Relaxed structures from a DFT study of cleavage through a sheet of interstitial H in the (0001) plane of SiC (P63mc); 4H polytype, 12.2 H per nm² or 1 per primitive cell of the plane, neutral cell, cut between atomic planes 1.89 Å apart, with Si outermost on one side and C on the other

They can include metastable forms, forms that only their symmetry keeps from distorting, and reference structures, such as a clean host or a free molecule. Many lattices were held, and may come from another functional. Learned potentials proposed many of the starting structures, and made any amorphous part.

A slab (8 C, 1 H and 8 Si atoms, net moment 1 μB), relaxed in r2SCAN with the first 4 atoms held:
17
Lattice="3.0765 0 0 1.5382 2.6643 0 0 0 30.8" pbc="T T F"
C 3.076 0.001 13.798
Si 1.538 0.889 14.429
C 1.538 0.889 16.323
Si 3.076 0.001 16.947
C 1.538 0.889 6.404
Si 3.076 0.001 6.828
C 3.076 0.001 8.771
Si 3.076 1.777 9.388
C 3.076 1.777 11.287
Si 3.076 0.001 11.91
C 3.076 0.001 18.833
Si 3.076 1.777 19.467
C 3.076 1.777 21.359
Si 3.076 0.001 21.986
C 3.076 0.001 23.873
Si 1.538 0.889 24.489
H 1.538 0.889 25.978

A slab (8 C, 1 H and 8 Si atoms, net moment 1 μB), relaxed in r2SCAN with the first 4 atoms held:
17
Lattice="3.0765 0 0 1.5382 2.6643 0 0 0 30.8" pbc="T T F"
C 1.537 2.663 13.798
Si 1.537 0.886 14.429
C 1.537 0.886 16.323
Si 1.537 2.663 16.947
H 1.537 0.886 5.185
C 1.537 0.886 6.286
Si 1.537 2.663 6.873
C 1.537 2.663 8.76
Si 3.076 1.774 9.392
C 3.076 1.774 11.286
Si 1.537 2.663 11.911
C 1.537 2.663 18.835
Si 3.076 1.774 19.467
C 3.076 1.774 21.361
Si 1.537 2.663 21.984
C 1.537 2.663 23.879
Si 1.537 0.886 24.493

A periodic cell of the crystal with a sheet of the guest (8 C, 1 H and 8 Si atoms), relaxed in r2SCAN with its height free:
17
Lattice="3.0765 0 0 1.5382 2.6643 0 0 0 21.8246" pbc="T T T"
H 1.609 0.896 0.7
C 1.609 0.896 1.818
Si 0.071 0.008 2.391
C 0.071 0.008 4.286
Si 3.147 1.784 4.912
C 3.147 1.784 6.811
Si 0.071 0.008 7.43
C 0.071 0.008 9.322
Si 1.609 0.896 9.949
C 1.609 0.896 11.847
Si 0.071 0.008 12.466
C 0.071 0.008 14.359
Si 3.147 1.784 14.986
C 3.147 1.784 16.886
Si 0.071 0.008 17.504
C 0.071 0.008 19.416
Si 1.609 0.896 19.956

A periodic cell of the crystal with a sheet of the guest (8 C, 1 H and 8 Si atoms), relaxed in r2SCAN with its height free:
17
Lattice="3.0765 0 0 1.5382 2.6643 0 0 0 21.7955" pbc="T T T"
H 1.542 0.904 0.652
C 1.542 0.904 1.772
Si 3.081 0.016 2.345
C 3.081 0.016 4.24
Si 3.081 1.792 4.865
C 3.081 1.792 6.764
Si 3.081 0.016 7.384
C 3.081 0.016 9.276
Si 1.542 0.904 9.902
C 1.542 0.904 11.801
Si 3.081 0.016 12.421
C 3.081 0.016 14.313
Si 3.081 1.792 14.94
C 3.081 1.792 16.841
Si 3.081 0.016 17.457
C 3.081 0.016 19.369
Si 1.542 0.904 19.908

A periodic cell of the crystal with a sheet of the guest (8 C, 1 H and 8 Si atoms, net moment 1 μB), relaxed in r2SCAN with its height free:
17
Lattice="3.0765 0 0 1.5382 2.6643 0 0 0 22.4707" pbc="T T T"
H 1.542 0.904 0.978
C 1.542 0.904 2.082
Si 3.081 0.016 2.659
C 3.081 0.016 4.555
Si 3.081 1.792 5.18
C 3.081 1.792 7.08
Si 3.081 0.016 7.697
C 3.081 0.016 9.592
Si 1.542 0.904 10.216
C 1.542 0.904 12.117
Si 3.081 0.016 12.733
C 3.081 0.016 14.629
Si 3.081 1.792 15.253
C 3.081 1.792 17.154
Si 3.081 0.016 17.769
C 3.081 0.016 19.672
Si 1.542 0.904 20.28

A periodic cell of the crystal with a sheet of the guest (8 C, 1 H and 8 Si atoms, net moment 1 μB), relaxed in r2SCAN with its height free:
17
Lattice="3.0765 0 0 1.5382 2.6643 0 0 0 22.5043" pbc="T T T"
H 1.61 0.898 1.033
C 1.61 0.898 2.137
Si 0.072 0.01 2.714
C 0.072 0.01 4.609
Si 3.148 1.786 5.234
C 3.148 1.786 7.135
Si 0.072 0.01 7.751
C 0.072 0.01 9.646
Si 1.61 0.898 10.269
C 1.61 0.898 12.17
Si 0.072 0.01 12.787
C 0.072 0.01 14.682
Si 3.148 1.786 15.307
C 3.148 1.786 17.208
Si 0.072 0.01 17.823
C 0.072 0.01 19.725
Si 1.61 0.898 20.333
